Relaxed structures: Fm-3m RbCl(100) on C2/c GdNbO4(110)

3 cells of RbCl(100) on 2 of GdNbO4(110), with [001] along [1-10]; the film is strained by +0.9% and −4.1% in the plane and +0.5% along its normal. The learned potential PET-MAD placed the film on the substrate, for up to three pairs of terminations. DFT then relaxed up to 6 Å on each side of the interface, with the rest of the substrate held and the rest of the film rigid, and the same atoms of each slab alone.

The interface (18 Cl, 16 Gd, 16 Nb, 64 O and 18 Rb atoms), relaxed in r2SCAN+rVV10:
132
Lattice="-2.3486 6.1138 0 -7.8414 -6.1138 0 0 0 50.4" pbc="T T F"
O -6.197 -0.032 6.749
O -1.101 -0.032 6.749
Gd -7.646 -1.77 7.215
Gd -2.551 -1.77 7.215
O -6.821 -3.855 7.326
O -4.074 2.259 7.326
O -6.539 2.837 7.659
O -1.444 2.837 7.659
Nb -7.978 -5.205 7.996
Nb -5.232 0.909 7.996
O -8.979 -0.415 8.325
O -3.884 -0.415 8.325
O -6.532 -1.724 9
O -3.785 4.39 9
Nb -5.327 -3.182 9.171
Nb -2.581 2.932 9.171
O -6.339 1.056 9.585
O -1.244 1.056 9.585
O -6.493 -4.421 10.042
O -3.746 1.692 10.042
O -9.238 -2.451 10.396
O -4.143 -2.451 10.396
Gd -7.935 -0.452 10.443
Gd -2.84 -0.452 10.443
Gd -8.106 -4.032 11.644
Gd -5.359 2.081 11.644
O -6.803 -2.061 11.679
O -4.057 4.053 11.679
O -9.518 -0.102 12.077
O -4.423 -0.102 12.077
O -6.97 0.532 12.383
O -1.875 0.533 12.383
Nb -5.573 -1.406 12.891
Nb -2.827 4.708 12.891
O -4.38 -2.799 13.152
O -1.633 3.314 13.152
O -6.966 -4.013 13.648
O -4.219 2.101 13.648
Nb -8.121 0.708 13.91
Nb -3.026 0.708 13.91
O -6.724 -1.231 14.418
O -1.629 -1.231 14.418
O -9.271 -0.596 14.724
O -4.176 -0.596 14.724
Gd -8.32 -2.781 15.175
O -6.927 1.371 15.162
O -1.832 1.371 15.162
Gd -5.573 3.333 15.175
O -7.165 -4.375 16.421
Gd -5.772 -0.223 16.408
Gd -0.677 -0.223 16.408
O -4.418 1.738 16.421
O -4.82 -2.408 16.86
O -2.074 3.706 16.86
O -7.368 -1.773 17.166
O -4.621 4.34 17.166
Nb -5.971 -3.712 17.674
Nb -3.225 2.402 17.674
O -7.126 1.009 17.935
O -2.031 1.009 17.935
O -9.712 -0.205 18.432
O -4.617 -0.205 18.432
Nb -8.518 -1.598 18.693
Nb -3.424 -1.598 18.693
O -7.122 -3.537 19.201
O -4.375 2.577 19.201
O -4.574 -2.902 19.507
O -1.828 3.212 19.507
O -7.315 -0.933 19.922
O -2.225 -0.939 19.939
Gd -5.977 1.03 19.955
Gd -0.885 1.028 19.96
Gd -6.171 -2.533 21.174
O -9.941 -0.557 21.224
O -4.828 -0.57 21.213
Gd -3.403 3.575 21.195
O -7.575 1.425 21.618
O -2.467 1.413 21.628
O -7.746 -4.058 22.042
O -4.994 2.036 21.959
Nb -3.653 0.161 22.449
Nb -8.779 0.183 22.474
O -7.603 -1.279 22.631
O -2.484 -1.301 22.682
O -5.119 -2.567 23.287
O -2.378 3.511 23.356
Nb -6.161 2.162 23.502
Nb -1.026 2.179 23.625
O -4.819 0.303 23.935
O -7.599 -5.829 23.958
O -7.333 0.864 24.272
O -2.216 0.857 24.334
Gd -6.429 -1.217 24.475
Gd -3.714 4.854 24.559
O -5.215 2.979 24.818
O -7.944 -2.982 24.897
Rb -3.375 1.125 26.835
Rb -7.24 2.205 27.009
Cl -5.93 -0.823 27.194
Cl -4.191 4.271 27.286
Cl -7.835 -4.994 27.512
Rb -8.877 -1.922 27.505
Cl -4.818 -3.556 30.405
Cl -3.125 0.802 30.431
Rb -5.984 -0.49 30.538
Rb -4.256 3.855 30.509
Rb -7.844 -4.629 30.601
Cl -8.97 -1.556 30.648
Cl -7.862 -4.479 33.817
Rb -4.857 -3.46 33.817
Rb -9.036 -1.422 33.817
Cl -6.031 -0.403 33.817
Rb -3.026 0.616 33.817
Cl -4.2 3.673 33.817
Rb -7.862 -4.479 37.112
Cl -4.857 -3.46 37.112
Cl -9.036 -1.422 37.112
Rb -6.031 -0.403 37.112
Cl -3.026 0.616 37.112
Rb -4.2 3.673 37.112
Cl -7.856 -4.469 40.419
Rb -4.85 -3.451 40.407
Rb -9.029 -1.413 40.407
Cl -6.025 -0.394 40.419
Rb -3.019 0.625 40.407
Cl -4.194 3.682 40.419
Rb -7.864 -4.472 43.677
Cl -4.859 -3.453 43.679
Cl -9.039 -1.415 43.679
Rb -6.033 -0.396 43.677
Cl -3.028 0.623 43.679
Rb -4.202 3.68 43.677

The strained slab of Fm-3m RbCl(100) alone (18 Cl and 18 Rb atoms), relaxed in r2SCAN+rVV10:
36
Lattice="-2.3486 6.1138 0 -7.8414 -6.1138 0 0 0 30.24" pbc="T T F"
Cl -7.86 -4.497 6.91
Rb -4.861 -3.475 6.912
Rb -9.033 -1.439 6.913
Cl -6.028 -0.418 6.902
Rb -3.021 0.593 6.915
Cl -4.201 3.655 6.915
Rb -7.853 -4.491 10.178
Cl -4.85 -3.471 10.169
Cl -9.027 -1.432 10.17
Rb -6.021 -0.417 10.178
Cl -3.018 0.607 10.174
Rb -4.192 3.666 10.181
Cl -7.855 -4.492 13.476
Rb -4.85 -3.474 13.476
Rb -9.029 -1.436 13.476
Cl -6.024 -0.417 13.476
Rb -3.019 0.602 13.476
Cl -4.193 3.659 13.476
Rb -7.855 -4.492 16.771
Cl -4.85 -3.474 16.771
Cl -9.029 -1.436 16.771
Rb -6.024 -0.417 16.771
Cl -3.019 0.602 16.771
Rb -4.193 3.659 16.771
Cl -7.849 -4.483 20.078
Rb -4.842 -3.465 20.066
Rb -9.022 -1.427 20.066
Cl -6.018 -0.407 20.078
Rb -3.011 0.611 20.066
Cl -4.187 3.668 20.078
Rb -7.857 -4.486 23.336
Cl -4.852 -3.466 23.338
Cl -9.031 -1.429 23.338
Rb -6.026 -0.41 23.336
Cl -3.021 0.609 23.338
Rb -4.195 3.666 23.336
